Relaxed point defects in InSe (R3m)

Each is one defect in a periodic cell, named by the atoms that it adds and removes. Nearby atoms may have rearranged, and its site needn't be the most stable one. Unless it was free, the lattice is the bulk crystal's, which may come from another functional.

One interstitial Se atom (In24Se25, charge +4), relaxed in r2SCAN+rVV10:
49
Lattice="2.0094 8.1208 8.4174 8.0375 -2.3202 8.4174 10.0469 -1.1601 -8.4174" pbc="T T T"
In 10.121 -1.181 -8.211
In 10.06 -1.149 -5.444
Se 12.09 0.061 -4.282
Se 8.053 0.044 -4.215
Se 14.067 1.112 -1.267
Se 6.029 1.167 -1.283
Se 10.063 1.192 -1.259
Se 16.079 -2.465 -1.13
Se 12.029 4.615 -1.094
In 4 -0.018 -0.089
In 8.059 -0.026 -0.048
In 12.037 -0.039 0.004
In 10.09 3.36 0.228
In 3.984 0.128 2.739
In 16.02 -0.069 2.825
In 11.991 -0.042 2.795
In 8.026 0.064 2.773
In 2.078 3.476 2.772
In 13.996 3.455 2.82
In 6.1 3.564 2.831
In 10.078 3.443 2.995
In 8.028 6.995 2.994
Se 16.164 4.644 3.811
Se 18.064 1.345 3.853
Se 14.032 1.129 4.028
Se 6.013 1.208 4.004
Se 11.983 -2.305 4.148
Se 4.03 4.642 4.066
Se 10.022 1.075 4.15
Se 8.057 4.648 4.182
Se 12.11 4.63 4.188
Se 18.047 3.457 5.666
Se 8.045 2.234 6.986
Se 5.96 5.829 7
Se 10.17 5.855 6.978
Se 12.044 2.303 7.115
Se 9.979 -1.19 7.17
Se 14.119 5.758 7.157
Se 16.215 2.367 7.293
In 8.084 4.656 7.983
In 13.994 1.132 8.409
In 6.079 1.231 8.369
In 10.023 1.157 8.372
In 4.132 4.571 8.386
In 12.055 4.637 8.375
In 15.999 4.681 8.644
In 8.036 4.705 10.719
In 12.099 4.608 11.195
Se 9.893 5.722 12.338

One interstitial Se atom (In24Se25, charge +3, atomic moments summing to 0.7 μB), loosely relaxed in r2SCAN+rVV10:
49
Lattice="2.0094 8.1208 8.4174 8.0375 -2.3202 8.4174 10.0469 -1.1601 -8.4174" pbc="T T T"
In 10.075 -1.165 -5.473
Se 12.069 0.097 -4.303
Se 8.067 0.035 -4.243
Se 14.099 1.072 -1.285
Se 6.056 1.169 -1.312
Se 10.094 1.165 -1.245
Se 16.104 -2.527 -1.108
Se 12.135 4.526 -1.084
In 3.993 0.014 -0.134
In 12.077 -0.056 0.016
In 8.065 -0.016 -0.04
In 5.971 3.439 -0.01
In 10.163 3.351 0.223
In 12.181 6.855 0.18
In 3.949 0.197 2.655
In 16.009 -0.05 2.834
In 12.018 -0.021 2.808
In 8.02 0.068 2.775
In 14.005 3.436 2.807
In 6.079 3.56 2.824
In 10.079 3.45 2.985
In 8.02 6.991 3.002
Se 16.075 4.759 3.755
Se 18.024 1.401 3.875
Se 5.99 1.207 3.989
Se 10.024 1.084 4.143
Se 14.043 1.133 4.085
Se 4.018 4.662 4.06
Se 11.981 -2.297 4.15
Se 8.047 4.637 4.175
Se 12.113 4.621 4.179
Se 18.001 3.484 5.676
Se 8.034 2.239 6.999
Se 5.95 5.82 7.011
Se 10.162 5.851 7.006
Se 9.955 -1.177 7.127
Se 12.044 2.298 7.131
Se 14.133 5.736 7.165
Se 16.241 2.328 7.336
In 8.066 4.662 8.012
In 10.01 1.149 8.376
In 6.085 1.197 8.387
In 4.166 4.513 8.441
In 12.059 4.635 8.385
In 16.005 4.647 8.654
In 7.961 4.769 10.745
In 10.076 1.203 11.191
In 12.074 4.637 11.201
Se 9.869 5.747 12.331

In in place of one Se atom (In25Se23, charge +3), relaxed in r2SCAN+rVV10:
48
Lattice="2.0094 8.1208 8.4174 8.0375 -2.3202 8.4174 10.0469 -1.1601 -8.4174" pbc="T T T"
In 10.029 -1.16 -8.221
In 10.096 -1.125 -5.405
Se 8.017 0.014 -4.287
Se 12.074 0.015 -4.139
Se 5.905 1.142 -1.266
Se 10.036 1.182 -1.314
Se 14.102 1.19 -1.28
Se 16.149 -2.321 -1.196
Se 12.088 4.715 -1.178
In 8.016 -0.005 -0.101
In 12.066 0.005 -0.087
In 10.042 3.464 0.007
In 16.051 0.008 0.07
In 14.069 3.462 0.07
In 4.068 -0.049 0.199
In 7.987 0.023 2.678
In 12.114 0.035 2.691
In 6.035 3.487 2.79
In 10.048 3.523 2.821
In 8.089 6.932 2.82
In 16.052 0.017 2.854
In 14.078 3.443 2.855
In 3.999 0.016 3.016
In 2.019 3.457 3.003
Se 11.983 -2.283 4.012
Se 10.034 1.071 4.016
Se 14.029 1.131 4.134
Se 6.079 1.174 4.094
Se 18.069 1.177 4.133
Se 8.03 4.631 4.093
Se 12.061 4.619 4.115
Se 4.053 4.682 4.092
Se 16.075 4.616 4.151
In 10.068 -1.143 5.927
Se 11.979 2.234 7.139
Se 10.022 5.786 7.087
Se 14.09 5.782 7.102
Se 8.064 2.275 7.233
Se 16.074 2.32 7.179
Se 5.999 5.849 7.21
In 12.051 4.632 8.315
In 14.045 1.151 8.417
In 16.071 4.642 8.425
In 8.068 4.669 8.442
In 10.041 1.224 8.604
In 12.061 4.593 11.093
In 7.994 4.624 11.254
Se 10.123 5.841 12.436
